Relaxed structures: Ta4AlB10

The amount of Nb in Ta4AlB10 was varied, by putting it in place of one Ta atom (site 1 of 2) in cells of 45 and 15 atoms. In each cell the atoms and the lattice relaxed.

Ta4AlB10 (P6/mmm), relaxed in PBEsol:
{"group": "P6/mmm", "cell": {"a": 3.048, "c": 16.701}, "sites": [["Al", "1a", 0, 0, 0], ["B", "2d", "1/3", "2/3", 0.5], ["B", "4h", "1/3", "2/3", 0.0976], ["B", "4h", "1/3", "2/3", 0.3014], ["Ta", "2e", 0, 0, 0.2041], ["Ta", "2e", 0, 0, 0.4015]]}

Ta4AlB10 (P6/mmm), relaxed in r2SCAN+SOC:
{"group": "P6/mmm", "cell": {"a": 3.049, "c": 16.802}, "sites": [["Al", "1a", 0, 0, 0], ["B", "2d", "1/3", "2/3", 0.5], ["B", "4h", "1/3", "2/3", 0.0966], ["B", "4h", "1/3", "2/3", 0.3012], ["Ta", "2e", 0, 0, 0.2038], ["Ta", "2e", 0, 0, 0.4015]]}

Ta4AlB10 (P6/mmm), relaxed in HSE06:
{"group": "P6/mmm", "cell": {"a": 3.049, "c": 16.751}, "sites": [["Al", "1a", 0, 0, 0], ["B", "2d", "1/3", "2/3", 0.5], ["B", "4h", "1/3", "2/3", 0.0971], ["B", "4h", "1/3", "2/3", 0.3014], ["Ta", "2e", 0, 0, 0.2042], ["Ta", "2e", 0, 0, 0.4017]]}

Ta4AlB10 (P6/mmm), relaxed in HSEsol+SOC:
{"group": "P6/mmm", "cell": {"a": 3.039, "c": 16.634}, "sites": [["Al", "1a", 0, 0, 0], ["B", "2d", "1/3", "2/3", 0.5], ["B", "4h", "1/3", "2/3", 0.0973], ["B", "4h", "1/3", "2/3", 0.3015], ["Ta", "2e", 0, 0, 0.2044], ["Ta", "2e", 0, 0, 0.4015]]}

Nb substituting for Ta (site 1 of 2) in Ta4AlB10 (P6/mmm), 8.33% Nb, relaxed in r2SCAN:
{"group": "P6mm", "cell": {"a": 5.289, "c": 16.784}, "sites": [["Al", "1a", 0, 0, 0.0003], ["Al", "2b", "1/3", "2/3", 0.0001], ["B", "6d", 0, 0.3333, 0.9031], ["B", "6d", 0, 0.3333, 0.6986], ["B", "6d", 0, 0.3333, 0.5001], ["B", "6d", 0, 0.3335, 0.0963], ["B", "6d", 0, 0.3336, 0.3016], ["Nb", "1a", 0, 0, 0.2043], ["Ta", "1a", 0, 0, 0.4021], ["Ta", "1a", 0, 0, 0.5984], ["Ta", "1a", 0, 0, 0.7957], ["Ta", "2b", "1/3", "2/3", 0.2042], ["Ta", "2b", "1/3", "2/3", 0.4017], ["Ta", "2b", "1/3", "2/3", 0.5984], ["Ta", "2b", "1/3", "2/3", 0.7957]]}

Nb substituting for Ta (site 1 of 2) in Ta4AlB10 (P6/mmm), 8.33% Nb, relaxed in PBEsol:
{"group": "P6mm", "cell": {"a": 5.285, "c": 16.67}, "sites": [["Al", "1a", 0, 0, 0.0004], ["Al", "2b", "1/3", "2/3", 0.0002], ["B", "6d", 0, 0.3333, 0.9022], ["B", "6d", 0, 0.3333, 0.6985], ["B", "6d", 0, 0.3333, 0.5], ["B", "6d", 0, 0.3335, 0.0975], ["B", "6d", 0, 0.3335, 0.3016], ["Nb", "1a", 0, 0, 0.2045], ["Ta", "1a", 0, 0, 0.4018], ["Ta", "1a", 0, 0, 0.5985], ["Ta", "1a", 0, 0, 0.7956], ["Ta", "2b", "1/3", "2/3", 0.2044], ["Ta", "2b", "1/3", "2/3", 0.4015], ["Ta", "2b", "1/3", "2/3", 0.5985], ["Ta", "2b", "1/3", "2/3", 0.7956]]}

Nb substituting for Ta (site 1 of 2) in Ta4AlB10 (P6/mmm), 8.33% Nb, relaxed in r2SCAN+SOC:
{"group": "P6mm", "cell": {"a": 5.288, "c": 16.78}, "sites": [["Al", "1a", 0, 0, 0.0003], ["Al", "2b", "1/3", "2/3", 0.0001], ["B", "6d", 0, 0.3333, 0.9031], ["B", "6d", 0, 0.3333, 0.6986], ["B", "6d", 0, 0.3333, 0.5001], ["B", "6d", 0, 0.3335, 0.0964], ["B", "6d", 0, 0.3336, 0.3016], ["Nb", "1a", 0, 0, 0.2042], ["Ta", "1a", 0, 0, 0.4019], ["Ta", "1a", 0, 0, 0.5986], ["Ta", "1a", 0, 0, 0.7957], ["Ta", "2b", "1/3", "2/3", 0.2042], ["Ta", "2b", "1/3", "2/3", 0.4016], ["Ta", "2b", "1/3", "2/3", 0.5986], ["Ta", "2b", "1/3", "2/3", 0.7957]]}

Nb substituting for Ta (site 1 of 2) in Ta4AlB10 (P6/mmm), 8.33% Nb, relaxed in HSE06:
{"group": "P6mm", "cell": {"a": 5.283, "c": 16.744}, "sites": [["Al", "1a", 0, 0, 0.0004], ["Al", "2b", "1/3", "2/3", 0.0002], ["B", "6d", 0, 0.3333, 0.9029], ["B", "6d", 0, 0.3333, 0.6984], ["B", "6d", 0, 0.3333, 0.5], ["B", "6d", 0, 0.3334, 0.0969], ["B", "6d", 0, 0.3335, 0.3017], ["Nb", "1a", 0, 0, 0.2045], ["Ta", "1a", 0, 0, 0.4022], ["Ta", "1a", 0, 0, 0.5981], ["Ta", "1a", 0, 0, 0.7956], ["Ta", "2b", "1/3", "2/3", 0.2044], ["Ta", "2b", "1/3", "2/3", 0.4018], ["Ta", "2b", "1/3", "2/3", 0.5981], ["Ta", "2b", "1/3", "2/3", 0.7956]]}

Nb substituting for Ta (site 1 of 2) in Ta4AlB10 (P6/mmm), 8.33% Nb, relaxed in HSEsol+SOC:
{"group": "P6mm", "cell": {"a": 5.266, "c": 16.624}, "sites": [["Al", "1a", 0, 0, 0.9996], ["Al", "2b", "1/3", "2/3", 0.9998], ["B", "6d", 0, 0.3333, 0.0974], ["B", "6d", 0, 0.3333, 0.5], ["B", "6d", 0, "1/3", 0.3017], ["B", "6d", 0, 0.3334, 0.9029], ["B", "6d", 0, 0.3335, 0.6982], ["Nb", "1a", 0, 0, 0.7955], ["Ta", "1a", 0, 0, 0.2045], ["Ta", "1a", 0, 0, 0.4018], ["Ta", "1a", 0, 0, 0.5978], ["Ta", "2b", "1/3", "2/3", 0.2045], ["Ta", "2b", "1/3", "2/3", 0.4019], ["Ta", "2b", "1/3", "2/3", 0.5981], ["Ta", "2b", "1/3", "2/3", 0.7956]]}

Nb substituting for Ta (site 1 of 2) in Ta4AlB10 (P6/mmm), 25% Nb, relaxed in r2SCAN:
15
Lattice="3.0536 0 0 -1.5268 2.6445 0 0 0 16.8147" pbc="T T T"
Al 0 0 0.006
B 1.527 0.881 1.605
B 0 1.763 1.605
Nb 0 0 3.428
B 1.527 0.881 5.079
B 0 1.763 5.079
Ta 0 0 6.762
B 1.527 0.881 8.413
B 0 1.763 8.413
Ta 0 0 10.066
B 1.527 0.881 11.749
B 0 1.763 11.749
Ta 0 0 13.383
B 1.527 0.881 15.182
B 0 1.763 15.182

Nb substituting for Ta (site 1 of 2) in Ta4AlB10 (P6/mmm), 25% Nb, relaxed in PBEsol:
15
Lattice="3.0505 0 0 -1.5252 2.6418 0 0 0 16.6975" pbc="T T T"
Al 0 0 0.01
B 1.525 0.881 1.615
B 0 1.761 1.615
Nb 0 0 3.408
B 1.525 0.881 5.04
B 0 1.761 5.04
Ta 0 0 6.708
B 1.525 0.881 8.351
B 0 1.761 8.351
Ta 0 0 9.994
B 1.525 0.881 11.666
B 0 1.761 11.666
Ta 0 0 13.289
B 1.525 0.881 15.065
B 0 1.761 15.065

Nb substituting for Ta (site 1 of 2) in Ta4AlB10 (P6/mmm), 25% Nb, relaxed in r2SCAN+SOC:
15
Lattice="3.0525 0 0 -1.5262 2.6435 0 0 0 16.8148" pbc="T T T"
Al 0 0 0.006
B 1.526 0.881 1.604
B 0 1.762 1.604
Nb 0 0 3.428
B 1.526 0.881 5.08
B 0 1.762 5.08
Ta 0 0 6.762
B 1.526 0.881 8.413
B 0 1.762 8.413
Ta 0 0 10.067
B 1.526 0.881 11.749
B 0 1.762 11.749
Ta 0 0 13.382
B 1.526 0.881 15.182
B 0 1.762 15.182

Nb substituting for Ta (site 1 of 2) in Ta4AlB10 (P6/mmm), 25% Nb, relaxed in HSE06:
15
Lattice="3.0511 0 0 -1.5255 2.6423 0 0 0 16.7402" pbc="T T T"
Al 0 0 0.013
B 1.526 0.881 1.615
B 0 1.762 1.615
Nb 0 0 3.422
B 1.526 0.881 5.05
B 0 1.762 5.05
Ta 0 0 6.725
B 1.526 0.881 8.37
B 0 1.762 8.37
Ta 0 0 10.017
B 1.526 0.881 11.695
B 0 1.762 11.695
Ta 0 0 13.32
B 1.526 0.881 15.113
B 0 1.762 15.113

Nb substituting for Ta (site 1 of 2) in Ta4AlB10 (P6/mmm), 25% Nb, relaxed in HSEsol+SOC:
15
Lattice="3.0407 0 0 -1.5204 2.6334 0 0 0 16.631" pbc="T T T"
Al 0 0 0.012
B 1.52 0.878 1.607
B 0 1.756 1.607
Nb 0 0 3.4
B 1.52 0.878 5.019
B 0 1.756 5.019
Ta 0 0 6.681
B 1.52 0.878 8.317
B 0 1.756 8.317
Ta 0 0 9.954
B 1.52 0.878 11.618
B 0 1.756 11.618
Ta 0 0 13.23
B 1.52 0.878 15.01
B 0 1.756 15.01
